Relaxed point defects in Si11Ge2 (Pnma)

Each is one defect in a periodic cell, named by the atoms that it adds and removes. Nearby atoms may have rearranged, and its site needn't be the most stable one. Unless it was free, the lattice is the bulk crystal's, which may come from another functional.

One Ge vacancy (Ge23Si132, charge +2), loosely relaxed in r2SCAN:
155
Lattice="0 -11.6124 0 -11.693 0 0 0 0 -23.7999" pbc="T T T"
Ge -0.687 -6.866 -23.483
Ge -0.697 -2.837 -23.485
Si -7.72 -10.642 -23.21
Si -7.772 -6.778 -23.232
Si -7.783 -2.886 -23.228
Si -9.04 -8.748 -22.799
Si -9.029 -4.839 -22.795
Si -9.053 -0.917 -22.799
Si -4.616 -8.709 -22.122
Si -4.63 -4.837 -22.134
Si -4.625 -0.979 -22.121
Si -5.897 -10.648 -21.71
Si -5.931 -6.786 -21.732
Si -5.938 -2.905 -21.726
Si -1.346 -6.77 -21.156
Si -1.351 -2.918 -21.161
Si -1.475 -10.648 -20.846
Si -2.668 -4.848 -20.772
Si -2.693 -1.028 -20.761
Si -2.691 -8.664 -20.746
Si -9.719 -8.691 -20.585
Si -9.708 -4.834 -20.579
Si -9.728 -0.975 -20.586
Ge -10.961 -10.643 -19.96
Ge -10.974 -6.766 -19.943
Ge -10.977 -2.911 -19.948
Si -6.663 -10.643 -19.479
Si -6.656 -6.774 -19.485
Si -6.657 -2.897 -19.48
Si -7.924 -8.708 -19.078
Si -7.915 -4.837 -19.073
Si -7.928 -0.964 -19.082
Si -3.453 -8.717 -18.507
Si -3.433 -4.839 -18.543
Si -3.446 -0.955 -18.515
Si -4.765 -10.645 -18.136
Si -4.752 -6.764 -18.143
Si -4.75 -2.913 -18.145
Si -10.592 -2.909 -17.553
Si -10.589 -10.643 -17.532
Si -10.591 -6.768 -17.55
Si -9.285 -8.702 -17.162
Si -9.279 -4.839 -17.155
Si -9.288 -0.974 -17.164
Si -2.059 -8.704 -16.613
Si -2.063 -4.836 -16.626
Si -2.058 -0.966 -16.614
Si -0.804 -10.642 -16.209
Si -0.8 -6.768 -16.214
Si -0.8 -2.905 -16.217
Ge -5.113 -10.646 -15.735
Ge -5.114 -6.777 -15.739
Ge -5.113 -2.902 -15.739
Si -3.852 -8.709 -15.112
Si -3.852 -4.84 -15.119
Si -3.852 -0.968 -15.114
Si -8.485 -8.709 -14.944
Si -8.482 -4.834 -14.942
Si -8.485 -0.961 -14.946
Si -7.191 -10.642 -14.54
Si -7.193 -6.773 -14.542
Si -7.193 -2.899 -14.542
Si -0.04 -10.643 -13.967
Si -0.043 -6.771 -13.972
Si -0.043 -2.902 -13.975
Si -10.435 -8.706 -13.581
Si -10.434 -4.837 -13.581
Si -10.434 -0.968 -13.582
Si -3.164 -8.705 -12.895
Si -3.168 -4.836 -12.899
Si -3.164 -0.968 -12.897
Si -1.891 -10.645 -12.485
Si -1.887 -6.771 -12.487
Si -1.886 -2.904 -12.489
Ge -6.517 -10.645 -12.215
Ge -6.518 -6.777 -12.215
Ge -6.518 -2.9 -12.213
Ge -5.169 -8.71 -11.593
Ge -5.173 -4.839 -11.594
Ge -5.169 -0.966 -11.594
Si -9.8 -8.708 -11.311
Si -9.799 -4.838 -11.312
Si -9.799 -0.965 -11.312
Si -8.52 -10.644 -10.907
Si -8.521 -6.774 -10.905
Si -8.522 -2.902 -10.905
Si -1.255 -10.643 -10.211
Si -1.252 -6.772 -10.217
Si -1.253 -2.903 -10.218
Si -11.645 -8.709 -9.826
Si -11.642 -4.838 -9.826
Si -11.645 -0.967 -9.828
Si -4.495 -8.708 -9.268
Si -4.504 -4.84 -9.265
Si -4.495 -0.971 -9.269
Si -3.207 -6.773 -8.861
Si -3.209 -2.909 -8.863
Si -3.214 -10.647 -8.85
Si -7.828 -10.642 -8.691
Si -7.834 -6.772 -8.686
Si -7.835 -2.897 -8.687
Ge -6.567 -8.703 -8.069
Ge -6.579 -4.833 -8.057
Ge -6.566 -0.965 -8.068
Si -10.884 -8.709 -7.586
Si -10.882 -4.837 -7.583
Si -10.885 -0.965 -7.588
Si -9.62 -10.644 -7.189
Si -9.624 -6.776 -7.181
Si -9.624 -2.899 -7.18
Si -2.402 -10.641 -6.633
Si -2.408 -6.77 -6.646
Si -2.409 -2.905 -6.648
Si -1.099 -8.706 -6.256
Si -1.097 -4.838 -6.253
Si -1.101 -0.969 -6.262
Si -6.923 -8.704 -5.671
Si -6.95 -4.836 -5.654
Si -6.921 -0.96 -5.669
Si -8.224 -10.64 -5.293
Si -8.249 -6.783 -5.267
Si -8.246 -2.885 -5.267
Si -3.763 -10.644 -4.698
Si -3.766 -6.766 -4.723
Si -3.767 -2.909 -4.726
Si -5.021 -8.706 -4.317
Si -5.044 -4.838 -4.32
Si -5.021 -0.971 -4.315
Ge -0.709 -8.7 -3.868
Ge -0.711 -4.84 -3.857
Ge -0.71 -0.985 -3.877
Si -1.922 -10.657 -3.204
Si -1.972 -6.778 -3.219
Si -1.973 -2.914 -3.224
Si -9.011 -10.638 -3.089
Si -9.032 -6.773 -3.041
Si -9.028 -2.889 -3.039
Si -10.33 -8.736 -2.666
Si -10.327 -4.84 -2.65
Si -10.329 -0.936 -2.685
Si -5.774 -8.726 -2.084
Si -5.793 -4.836 -2.078
Si -5.769 -0.947 -2.079
Si -7.087 -10.645 -1.679
Si -7.083 -6.788 -1.676
Si -7.08 -2.897 -1.667
Si -2.651 -10.671 -1.008
Si -2.671 -6.777 -1.009
Si -2.675 -2.925 -1.014
Si -3.915 -8.723 -0.567
Si -3.961 -4.855 -0.584
Si -3.922 -0.996 -0.56
Ge -11.026 -8.891 -0.353
Ge -11.05 -0.79 -0.367
Ge -10.997 -4.846 -0.333

One Ge vacancy (Ge23Si132, charge -2, atomic moments summing to 1 μB), loosely relaxed in r2SCAN:
155
Lattice="0 -11.6124 0 -11.693 0 0 0 0 -23.7999" pbc="T T T"
Ge -0.63 -6.915 -23.505
Ge -0.63 -2.761 -23.505
Si -7.723 -10.648 -23.194
Si -7.767 -6.778 -23.215
Si -7.772 -2.894 -23.216
Si -9.043 -8.731 -22.854
Si -9.057 -0.944 -22.865
Si -9.041 -4.837 -22.822
Si -4.609 -8.683 -22.112
Si -4.601 -4.837 -22.122
Si -4.612 -0.995 -22.113
Si -5.876 -10.644 -21.732
Si -5.921 -6.766 -21.734
Si -5.924 -2.912 -21.735
Si -1.456 -10.638 -21.569
Si -1.364 -6.801 -21.191
Si -1.368 -2.873 -21.194
Si -2.648 -8.745 -20.784
Si -2.628 -4.837 -20.782
Si -2.65 -0.925 -20.791
Si -9.729 -8.739 -20.634
Si -9.723 -4.835 -20.6
Si -9.73 -0.937 -20.639
Ge -11.099 -10.645 -20.116
Ge -10.974 -6.788 -19.992
Ge -10.978 -2.886 -19.993
Si -6.662 -10.644 -19.5
Si -6.673 -6.775 -19.492
Si -6.672 -2.897 -19.491
Si -7.944 -8.716 -19.113
Si -7.931 -4.834 -19.089
Si -7.947 -0.956 -19.115
Si -3.441 -8.717 -18.563
Si -3.444 -4.84 -18.564
Si -3.439 -0.959 -18.566
Si -4.758 -10.644 -18.155
Si -4.755 -6.779 -18.163
Si -4.751 -2.897 -18.165
Si -10.642 -10.645 -17.658
Si -10.605 -6.78 -17.587
Si -10.605 -2.899 -17.588
Si -9.314 -8.729 -17.2
Si -9.305 -4.84 -17.179
Si -9.315 -0.951 -17.201
Si -2.078 -8.711 -16.637
Si -2.076 -4.835 -16.64
Si -2.078 -0.961 -16.639
Si -0.801 -10.644 -16.243
Si -0.81 -6.774 -16.236
Si -0.809 -2.898 -16.236
Ge -5.123 -10.644 -15.753
Ge -5.125 -6.772 -15.758
Ge -5.123 -2.903 -15.759
Si -3.861 -8.706 -15.124
Si -3.86 -4.837 -15.127
Si -3.861 -0.968 -15.125
Si -8.504 -8.712 -14.977
Si -8.497 -4.836 -14.963
Si -8.505 -0.962 -14.977
Si -7.203 -10.645 -14.552
Si -7.204 -6.777 -14.553
Si -7.202 -2.898 -14.554
Si -0.052 -10.643 -13.991
Si -0.05 -6.774 -13.99
Si -0.05 -2.901 -13.989
Si -10.439 -8.711 -13.586
Si -10.44 -4.839 -13.584
Si -10.439 -0.966 -13.586
Si -3.171 -8.708 -12.907
Si -3.17 -4.837 -12.909
Si -3.169 -0.966 -12.908
Si -1.889 -10.644 -12.485
Si -1.888 -6.774 -12.49
Si -1.888 -2.903 -12.489
Ge -6.525 -10.646 -12.221
Ge -6.525 -6.779 -12.221
Ge -6.524 -2.902 -12.222
Ge -5.168 -8.712 -11.586
Ge -5.17 -4.841 -11.593
Ge -5.166 -0.968 -11.588
Si -9.806 -8.711 -11.311
Si -9.804 -4.839 -11.311
Si -9.806 -0.968 -11.31
Si -8.521 -10.647 -10.897
Si -8.522 -6.777 -10.898
Si -8.521 -2.905 -10.898
Si -1.259 -10.645 -10.203
Si -1.253 -6.775 -10.215
Si -1.253 -2.903 -10.214
Si -11.642 -8.712 -9.807
Si -11.641 -4.84 -9.811
Si -11.643 -0.968 -9.807
Si -4.49 -8.713 -9.255
Si -4.49 -4.84 -9.262
Si -4.49 -0.968 -9.256
Si -3.199 -10.649 -8.809
Si -3.195 -6.778 -8.835
Si -3.195 -2.905 -8.835
Si -7.828 -10.647 -8.681
Si -7.832 -6.775 -8.681
Si -7.831 -2.905 -8.681
Ge -6.565 -8.707 -8.054
Ge -6.565 -4.839 -8.058
Ge -6.564 -0.971 -8.053
Si -10.89 -8.714 -7.557
Si -10.883 -4.841 -7.563
Si -10.89 -0.969 -7.556
Si -9.611 -10.649 -7.168
Si -9.614 -6.78 -7.164
Si -9.613 -2.904 -7.164
Si -2.405 -10.645 -6.572
Si -2.394 -6.782 -6.613
Si -2.394 -2.896 -6.612
Si -1.088 -8.719 -6.19
Si -1.092 -4.839 -6.216
Si -1.088 -0.96 -6.189
Si -6.922 -4.839 -5.654
Si -6.914 -8.71 -5.65
Si -6.912 -0.968 -5.648
Si -8.221 -10.645 -5.265
Si -8.232 -6.773 -5.252
Si -8.231 -2.904 -5.251
Si -3.758 -6.782 -4.693
Si -3.757 -2.904 -4.692
Si -3.714 -10.648 -4.594
Si -5.019 -8.719 -4.286
Si -5.023 -4.842 -4.302
Si -5.017 -0.964 -4.284
Ge -0.702 -8.737 -3.783
Ge -0.724 -4.839 -3.812
Ge -0.697 -0.944 -3.783
Si -1.969 -6.79 -3.181
Si -1.968 -2.889 -3.18
Si -9.025 -10.652 -3.065
Si -1.946 -10.649 -2.998
Si -9.036 -6.777 -3.035
Si -9.033 -2.902 -3.035
Si -10.3 -8.722 -2.609
Si -10.33 -4.839 -2.619
Si -10.302 -0.964 -2.596
Si -5.782 -4.842 -2.058
Si -5.778 -8.719 -2.047
Si -5.778 -0.961 -2.046
Si -7.093 -10.645 -1.67
Si -7.087 -6.779 -1.669
Si -7.084 -2.906 -1.668
Si -2.667 -6.801 -0.963
Si -2.663 -2.882 -0.961
Si -2.49 -10.651 -0.651
Si -3.925 -8.755 -0.564
Si -3.927 -4.84 -0.581
Si -3.926 -0.931 -0.563
Ge -11.07 -9.061 -0.322
Ge -11.06 -4.838 -0.301
Ge -11.102 -0.57 -0.321

One Ge vacancy (Ge23Si132, charge -4), loosely relaxed in r2SCAN:
155
Lattice="0 -11.6124 0 -11.693 0 0 0 0 -23.7999" pbc="T T T"
Ge -0.604 -6.898 -23.516
Ge -0.614 -2.777 -23.515
Si -7.757 -10.643 -23.202
Si -7.778 -6.796 -23.213
Si -7.794 -2.865 -23.214
Si -9.096 -8.729 -22.872
Si -9.121 -0.928 -22.885
Si -9.03 -4.834 -22.832
Si -4.582 -8.702 -22.134
Si -4.609 -4.836 -22.124
Si -4.589 -0.977 -22.135
Si -5.886 -10.644 -21.755
Si -5.905 -6.781 -21.757
Si -5.918 -2.892 -21.757
Si -1.304 -10.652 -21.717
Si -1.359 -6.797 -21.209
Si -1.365 -2.885 -21.205
Si -2.582 -8.795 -20.842
Si -2.626 -4.838 -20.788
Si -2.592 -0.888 -20.843
Si -9.718 -8.748 -20.625
Si -9.707 -4.834 -20.608
Si -9.717 -0.926 -20.63
Ge -11.098 -10.646 -20.06
Ge -10.962 -6.788 -20.004
Ge -10.966 -2.884 -20.004
Si -6.641 -10.644 -19.509
Si -6.648 -6.779 -19.509
Si -6.648 -2.895 -19.506
Si -7.922 -8.713 -19.118
Si -7.906 -4.835 -19.105
Si -7.923 -0.96 -19.118
Si -3.4 -8.728 -18.609
Si -3.432 -4.841 -18.573
Si -3.4 -0.954 -18.609
Si -4.728 -10.646 -18.175
Si -4.727 -6.792 -18.186
Si -4.723 -2.888 -18.186
Si -10.593 -10.645 -17.629
Si -10.584 -6.779 -17.595
Si -10.586 -2.9 -17.596
Si -9.284 -8.721 -17.195
Si -9.283 -4.84 -17.192
Si -9.286 -0.959 -17.195
Si -2.061 -8.716 -16.658
Si -2.06 -0.957 -16.658
Si -2.062 -4.837 -16.649
Si -0.775 -10.643 -16.243
Si -0.791 -6.777 -16.246
Si -0.792 -2.898 -16.245
Ge -5.109 -10.645 -15.771
Ge -5.109 -6.777 -15.776
Ge -5.108 -2.899 -15.777
Si -3.843 -8.71 -15.138
Si -3.849 -4.838 -15.137
Si -3.843 -0.965 -15.138
Si -8.483 -8.707 -14.977
Si -8.479 -4.838 -14.972
Si -8.484 -0.967 -14.977
Si -7.186 -10.645 -14.554
Si -7.182 -6.777 -14.552
Si -7.181 -2.901 -14.553
Si -0.043 -10.644 -13.991
Si -0.042 -6.775 -13.995
Si -0.042 -2.902 -13.995
Si -10.425 -8.71 -13.591
Si -10.426 -4.839 -13.593
Si -10.426 -0.968 -13.591
Si -3.165 -8.708 -12.914
Si -3.167 -4.838 -12.914
Si -3.165 -0.965 -12.915
Si -1.882 -10.644 -12.487
Si -1.882 -6.773 -12.493
Si -1.883 -2.903 -12.493
Ge -6.521 -10.646 -12.221
Ge -6.519 -6.776 -12.218
Ge -6.518 -2.906 -12.22
Ge -5.162 -8.712 -11.587
Ge -5.163 -4.841 -11.583
Ge -5.162 -0.968 -11.588
Si -9.806 -8.711 -11.312
Si -9.804 -4.839 -11.314
Si -9.805 -0.969 -11.312
Si -8.52 -10.648 -10.895
Si -8.521 -6.776 -10.894
Si -8.519 -2.906 -10.895
Si -1.264 -10.645 -10.204
Si -1.261 -6.774 -10.213
Si -1.261 -2.903 -10.213
Si -11.645 -8.711 -9.807
Si -11.644 -4.839 -9.811
Si -11.645 -0.969 -9.808
Si -4.499 -8.714 -9.251
Si -4.498 -0.968 -9.252
Si -4.497 -4.84 -9.25
Si -3.202 -10.648 -8.807
Si -3.202 -6.78 -8.825
Si -3.201 -2.905 -8.825
Si -7.839 -10.647 -8.675
Si -7.84 -6.775 -8.673
Si -7.839 -2.906 -8.673
Ge -6.576 -8.71 -8.039
Ge -6.574 -4.84 -8.036
Ge -6.575 -0.97 -8.04
Si -10.902 -8.713 -7.553
Si -10.897 -4.839 -7.559
Si -10.903 -0.968 -7.556
Si -9.623 -10.648 -7.158
Si -9.624 -6.779 -7.155
Si -9.623 -2.903 -7.155
Si -2.412 -10.645 -6.575
Si -2.403 -6.78 -6.602
Si -2.405 -2.897 -6.603
Si -1.096 -8.717 -6.182
Si -1.101 -4.839 -6.204
Si -1.097 -0.962 -6.184
Si -6.942 -8.712 -5.633
Si -6.951 -4.835 -5.631
Si -6.941 -0.963 -5.634
Si -8.258 -10.644 -5.232
Si -8.259 -6.775 -5.228
Si -8.261 -2.896 -5.225
Si -3.777 -6.78 -4.685
Si -3.776 -2.901 -4.685
Si -3.743 -10.646 -4.618
Si -5.042 -8.717 -4.282
Si -5.043 -4.839 -4.29
Si -5.041 -0.962 -4.281
Ge -0.72 -8.738 -3.769
Ge -0.731 -4.839 -3.798
Ge -0.716 -0.943 -3.77
Si -1.985 -6.786 -3.173
Si -1.986 -2.892 -3.173
Si -1.993 -10.651 -3.023
Si -9.071 -10.649 -3.021
Si -9.073 -6.799 -3.014
Si -9.078 -2.876 -3.004
Si -10.336 -4.84 -2.601
Si -10.348 -8.723 -2.528
Si -10.361 -0.948 -2.495
Si -5.779 -8.719 -2.035
Si -5.805 -4.842 -2.046
Si -5.783 -0.962 -2.035
Si -7.106 -10.644 -1.672
Si -7.101 -6.784 -1.671
Si -7.103 -2.897 -1.668
Si -2.669 -6.804 -0.95
Si -2.673 -2.891 -0.95
Si -2.392 -10.662 -0.671
Si -3.894 -8.793 -0.59
Si -3.938 -4.846 -0.584
Si -3.9 -0.903 -0.591
Ge -11.074 -4.839 -0.286
Ge -11.222 -9.141 -0.231
Ge -11.29 -0.481 -0.209

One Ge vacancy (Ge23Si132, charge -1, atomic moments summing to 0.5 μB), loosely relaxed in r2SCAN:
155
Lattice="0 -11.6124 0 -11.693 0 0 0 0 -23.7999" pbc="T T T"
Ge -0.628 -6.911 -23.512
Ge -0.627 -2.774 -23.507
Si -7.719 -10.653 -23.21
Si -7.783 -6.788 -23.236
Si -7.763 -2.914 -23.231
Si -9.057 -8.752 -22.871
Si -9.025 -0.963 -22.862
Si -9.038 -4.847 -22.823
Si -4.649 -8.674 -22.1
Si -4.626 -4.843 -22.122
Si -4.65 -1.003 -22.102
Si -5.898 -10.645 -21.72
Si -5.957 -6.766 -21.73
Si -5.946 -2.924 -21.727
Si -1.581 -10.653 -21.584
Si -1.364 -6.792 -21.201
Si -1.369 -2.898 -21.201
Si -2.684 -8.71 -20.794
Si -2.653 -4.848 -20.788
Si -2.69 -0.978 -20.793
Si -9.74 -8.72 -20.657
Si -9.731 -0.97 -20.655
Si -9.722 -4.844 -20.604
Ge -11.091 -10.653 -20.224
Ge -10.987 -6.784 -19.987
Ge -10.987 -2.906 -19.989
Si -6.674 -10.647 -19.492
Si -6.688 -6.781 -19.488
Si -6.686 -2.901 -19.486
Si -7.963 -8.724 -19.121
Si -7.94 -4.84 -19.082
Si -7.959 -0.957 -19.114
Si -3.447 -8.734 -18.561
Si -3.451 -4.845 -18.566
Si -3.447 -0.956 -18.558
Si -4.759 -6.788 -18.173
Si -4.758 -2.9 -18.17
Si -4.772 -10.65 -18.146
Si -10.702 -10.654 -17.706
Si -10.619 -6.779 -17.586
Si -10.62 -2.909 -17.587
Si -9.35 -8.744 -17.222
Si -9.313 -4.844 -17.175
Si -9.348 -0.948 -17.217
Si -2.089 -8.713 -16.633
Si -2.087 -4.841 -16.638
Si -2.089 -0.968 -16.632
Si -0.822 -10.648 -16.241
Si -0.819 -6.778 -16.232
Si -0.82 -2.905 -16.232
Ge -5.128 -6.78 -15.766
Ge -5.13 -2.904 -15.763
Ge -5.132 -10.649 -15.746
Si -3.87 -8.712 -15.121
Si -3.872 -4.841 -15.128
Si -3.87 -0.972 -15.12
Si -8.52 -8.724 -14.994
Si -8.501 -4.841 -14.963
Si -8.519 -0.956 -14.99
Si -7.213 -10.646 -14.552
Si -7.211 -6.787 -14.568
Si -7.213 -2.897 -14.566
Si -0.054 -10.647 -13.989
Si -0.055 -6.776 -13.986
Si -0.056 -2.905 -13.986
Si -10.443 -8.714 -13.588
Si -10.443 -4.841 -13.585
Si -10.445 -0.97 -13.587
Si -3.172 -8.71 -12.905
Si -3.174 -4.838 -12.91
Si -3.173 -0.967 -12.904
Si -1.893 -10.647 -12.479
Si -1.892 -6.775 -12.487
Si -1.893 -2.904 -12.487
Ge -6.528 -10.647 -12.221
Ge -6.529 -6.784 -12.228
Ge -6.53 -2.896 -12.227
Ge -5.169 -8.714 -11.588
Ge -5.178 -4.84 -11.6
Ge -5.17 -0.966 -11.586
Si -9.808 -8.71 -11.311
Si -9.805 -4.839 -11.311
Si -9.809 -0.967 -11.309
Si -8.524 -10.647 -10.9
Si -8.523 -6.777 -10.9
Si -8.524 -2.903 -10.898
Si -1.262 -10.643 -10.19
Si -1.252 -6.771 -10.212
Si -1.252 -2.903 -10.212
Si -11.643 -8.709 -9.805
Si -11.637 -4.837 -9.807
Si -11.644 -0.967 -9.802
Si -4.488 -8.712 -9.256
Si -4.49 -4.837 -9.264
Si -4.487 -0.963 -9.255
Si -3.202 -10.645 -8.784
Si -3.196 -6.776 -8.837
Si -3.194 -2.901 -8.834
Si -7.82 -10.643 -8.686
Si -7.826 -6.772 -8.683
Si -7.827 -2.899 -8.681
Ge -6.559 -8.705 -8.056
Ge -6.563 -4.835 -8.057
Ge -6.558 -0.967 -8.055
Si -10.879 -8.709 -7.557
Si -10.873 -4.836 -7.559
Si -10.879 -0.963 -7.554
Si -9.601 -10.643 -7.171
Si -9.603 -6.777 -7.161
Si -9.603 -2.898 -7.158
Si -2.387 -6.774 -6.614
Si -2.387 -2.891 -6.61
Si -2.392 -10.64 -6.54
Si -1.078 -8.71 -6.192
Si -1.083 -4.833 -6.217
Si -1.075 -0.956 -6.185
Si -6.895 -8.71 -5.65
Si -6.916 -4.832 -5.653
Si -6.891 -0.958 -5.649
Si -8.204 -10.642 -5.273
Si -8.214 -6.774 -5.252
Si -8.214 -2.89 -5.248
Si -3.745 -6.772 -4.692
Si -3.748 -2.899 -4.69
Si -3.686 -10.641 -4.535
Si -5.001 -8.712 -4.276
Si -5.014 -4.836 -4.307
Si -4.999 -0.957 -4.273
Ge -0.689 -8.714 -3.788
Ge -0.697 -4.828 -3.816
Ge -0.685 -0.95 -3.776
Si -1.956 -6.77 -3.181
Si -1.96 -2.893 -3.18
Si -9.001 -10.644 -3.075
Si -9.006 -6.774 -3.034
Si -9.005 -2.889 -3.028
Si -1.877 -10.637 -2.938
Si -10.281 -8.715 -2.633
Si -10.3 -4.835 -2.622
Si -10.282 -0.952 -2.608
Si -5.759 -4.833 -2.063
Si -5.753 -8.721 -2.041
Si -5.737 -0.942 -2.032
Si -7.073 -10.642 -1.676
Si -7.056 -6.773 -1.669
Si -7.048 -2.898 -1.666
Si -2.659 -6.776 -0.966
Si -2.653 -2.88 -0.963
Si -3.927 -4.83 -0.57
Si -2.455 -10.611 -0.546
Si -3.914 -8.722 -0.528
Si -3.889 -0.927 -0.518
Ge -11.085 -9.07 -0.369
Ge -11.038 -4.839 -0.314
Ge -11.055 -0.601 -0.323

One Ge vacancy (Ge23Si132, charge -3, atomic moments summing to 0.5 μB), loosely relaxed in r2SCAN:
155
Lattice="0 -11.6124 0 -11.693 0 0 0 0 -23.7999" pbc="T T T"
Ge -0.613 -6.897 -23.517
Ge -0.608 -2.78 -23.504
Si -7.756 -10.656 -23.197
Si -7.799 -6.815 -23.218
Si -7.761 -2.906 -23.21
Si -9.128 -8.761 -22.897
Si -9.065 -0.976 -22.873
Si -9.04 -4.85 -22.83
Si -4.596 -8.693 -22.125
Si -4.604 -4.849 -22.126
Si -4.599 -0.986 -22.121
Si -5.928 -6.784 -21.751
Si -5.886 -10.644 -21.75
Si -5.909 -2.913 -21.744
Si -1.404 -10.684 -21.593
Si -1.369 -6.815 -21.209
Si -1.375 -2.894 -21.2
Si -2.622 -8.785 -20.805
Si -2.631 -4.856 -20.783
Si -2.638 -0.931 -20.787
Si -9.74 -8.759 -20.65
Si -9.722 -4.85 -20.605
Si -9.718 -0.952 -20.64
Ge -11.092 -10.668 -20.1
Ge -10.978 -6.805 -20.004
Ge -10.978 -2.898 -20
Si -6.659 -10.651 -19.511
Si -6.67 -6.786 -19.503
Si -6.662 -2.905 -19.498
Si -7.948 -8.725 -19.132
Si -7.926 -4.843 -19.098
Si -7.938 -0.968 -19.115
Si -3.429 -8.727 -18.581
Si -3.445 -4.851 -18.567
Si -3.437 -0.974 -18.569
Si -4.752 -10.653 -18.167
Si -4.752 -6.793 -18.17
Si -4.75 -2.909 -18.161
Si -10.628 -10.658 -17.65
Si -10.601 -6.789 -17.596
Si -10.6 -2.909 -17.594
Si -9.307 -8.736 -17.207
Si -9.298 -4.849 -17.184
Si -9.305 -0.964 -17.198
Si -2.075 -8.719 -16.645
Si -2.075 -4.844 -16.644
Si -2.076 -0.968 -16.641
Si -0.795 -10.651 -16.245
Si -0.804 -6.782 -16.242
Si -0.804 -2.907 -16.241
Ge -5.121 -10.65 -15.762
Ge -5.124 -6.781 -15.762
Ge -5.127 -2.909 -15.757
Si -3.858 -8.714 -15.129
Si -3.86 -4.843 -15.13
Si -3.86 -0.974 -15.128
Si -8.501 -8.717 -14.983
Si -8.494 -4.843 -14.966
Si -8.502 -0.969 -14.975
Si -7.199 -10.649 -14.554
Si -7.201 -6.784 -14.551
Si -7.202 -2.904 -14.546
Si -0.052 -10.648 -13.993
Si -0.05 -6.779 -13.993
Si -0.051 -2.907 -13.991
Si -10.437 -8.715 -13.59
Si -10.437 -4.843 -13.586
Si -10.438 -0.971 -13.585
Si -3.17 -8.71 -12.91
Si -3.169 -4.84 -12.913
Si -3.17 -0.969 -12.91
Si -1.887 -10.646 -12.487
Si -1.886 -6.776 -12.491
Si -1.887 -2.906 -12.489
Ge -6.524 -10.646 -12.222
Ge -6.523 -6.779 -12.219
Ge -6.524 -2.905 -12.216
Ge -5.165 -8.712 -11.584
Ge -5.166 -4.841 -11.589
Ge -5.166 -0.968 -11.585
Si -9.804 -8.712 -11.314
Si -9.802 -4.839 -11.311
Si -9.806 -0.966 -11.309
Si -8.518 -10.647 -10.894
Si -8.521 -6.778 -10.896
Si -8.522 -2.903 -10.894
Si -1.258 -10.642 -10.206
Si -1.253 -6.773 -10.215
Si -1.253 -2.9 -10.213
Si -11.64 -8.709 -9.809
Si -11.64 -4.837 -9.811
Si -11.642 -0.965 -9.804
Si -4.49 -8.709 -9.252
Si -4.49 -4.833 -9.258
Si -4.492 -0.965 -9.253
Si -3.197 -10.645 -8.812
Si -3.196 -6.771 -8.834
Si -3.193 -2.899 -8.828
Si -7.83 -10.642 -8.675
Si -7.831 -6.77 -8.679
Si -7.832 -2.9 -8.676
Ge -6.564 -4.833 -8.051
Ge -6.565 -8.703 -8.046
Ge -6.565 -0.967 -8.043
Si -10.891 -8.707 -7.558
Si -10.884 -4.833 -7.563
Si -10.893 -0.961 -7.553
Si -9.612 -10.642 -7.16
Si -9.614 -6.773 -7.163
Si -9.613 -2.895 -7.158
Si -2.404 -10.637 -6.578
Si -2.397 -6.77 -6.612
Si -2.393 -2.886 -6.605
Si -1.091 -8.706 -6.197
Si -1.091 -4.829 -6.213
Si -1.085 -0.95 -6.18
Si -6.924 -8.705 -5.641
Si -6.926 -4.827 -5.648
Si -6.917 -0.958 -5.637
Si -8.235 -10.64 -5.244
Si -8.235 -6.761 -5.247
Si -8.237 -2.893 -5.238
Si -3.761 -6.771 -4.691
Si -3.758 -2.892 -4.683
Si -3.717 -10.636 -4.607
Si -5.023 -8.709 -4.284
Si -5.026 -4.831 -4.296
Si -5.018 -0.951 -4.277
Ge -0.694 -8.715 -3.797
Ge -0.723 -4.821 -3.806
Ge -0.693 -0.926 -3.767
Si -1.969 -6.775 -3.179
Si -1.968 -2.871 -3.171
Si -9.044 -10.643 -3.038
Si -1.949 -10.622 -3.021
Si -9.045 -6.77 -3.037
Si -9.042 -2.875 -3.018
Si -10.311 -8.701 -2.587
Si -10.327 -4.825 -2.608
Si -10.321 -0.951 -2.525
Si -5.79 -4.832 -2.052
Si -5.779 -8.708 -2.043
Si -5.753 -0.942 -2.028
Si -7.094 -10.638 -1.664
Si -7.096 -6.773 -1.669
Si -7.077 -2.889 -1.664
Si -2.665 -6.771 -0.957
Si -2.655 -2.862 -0.948
Si -2.397 -10.574 -0.665
Si -3.911 -8.738 -0.58
Si -3.93 -4.818 -0.587
Si -3.869 -0.874 -0.56
Ge -11.23 -9.112 -0.346
Ge -11.072 -4.839 -0.294
Ge -11.167 -0.559 -0.227
